Relaxed point defects in HfGe2 (Pmmn)

Each is one defect in a periodic cell, named by the atoms that it adds and removes. Nearby atoms may have rearranged, and its site needn't be the most stable one. Unless it was free, the lattice is the bulk crystal's, which may come from another functional.

One interstitial He atom (Ge40HeHf20), relaxed in r2SCAN with the lattice free:
61
Lattice="0 0 14.8718 3.8593 -7.6194 -14.8718 7.7035 3.802 -14.8718" pbc="T T T"
Ge 10.595 -2.859 -26.381
Ge 8.672 -2.863 -21.096
Hf 10.603 -2.856 -19.041
Ge 8.677 -4.768 -18.296
Ge 8.667 -0.958 -18.296
Ge 8.672 -2.863 -16.476
Ge 8.669 0.946 -16.48
Hf 6.748 -4.767 -16.016
Hf 6.745 -0.956 -16.019
Hf 4.821 -6.671 -13.787
Hf 8.672 -2.863 -13.785
Hf 8.67 0.945 -13.791
Ge 6.745 -4.767 -13.328
Ge 6.745 -0.955 -13.326
Ge 6.74 2.848 -13.326
Ge 6.749 -2.867 -11.509
Ge 6.742 0.947 -11.504
Hf 4.82 -4.764 -10.759
Hf 8.678 -4.778 -10.755
Hf 4.826 -0.951 -10.754
Hf 8.666 -0.948 -10.755
Ge 4.839 -6.663 -8.713
Ge 2.898 -4.787 -8.703
Ge 6.743 -4.741 -8.703
Ge 4.802 -2.865 -8.713
Ge 8.672 -2.863 -8.712
Ge 6.736 -1.113 -8.722
Ge 8.818 0.94 -8.727
Ge 4.667 0.954 -8.727
Ge 6.749 3.007 -8.722
He 6.742 0.947 -7.552
Ge 4.831 -6.665 -6.23
Ge 2.896 -4.769 -6.219
Ge 6.745 -4.759 -6.219
Ge 4.81 -2.863 -6.23
Ge 2.891 -0.954 -6.215
Ge 6.736 -1.016 -6.211
Ge 4.768 0.95 -6.219
Ge 8.717 0.944 -6.219
Ge 6.749 2.91 -6.211
Hf 2.898 -2.863 -4.174
Hf 6.741 -2.87 -4.169
Hf 6.742 0.947 -4.212
Hf 2.884 0.954 -4.174
Ge 4.82 -4.764 -3.415
Ge 4.818 -0.954 -3.427
Ge 4.82 -6.67 -1.604
Ge 4.82 -2.858 -1.604
Ge 4.816 0.948 -1.609
Hf 2.893 -4.761 -1.144
Hf 2.891 -0.954 -1.15
Hf 6.74 2.849 -1.147
Hf 4.819 -2.858 1.085
Hf 4.815 0.948 1.081
Ge 2.896 -4.761 1.543
Ge 2.891 -0.954 1.536
Ge 2.894 -2.855 3.355
Ge 2.887 0.946 3.355
Hf 0.955 -0.957 4.117
Ge 2.891 -0.954 6.171
Ge 0.964 -0.954 11.445
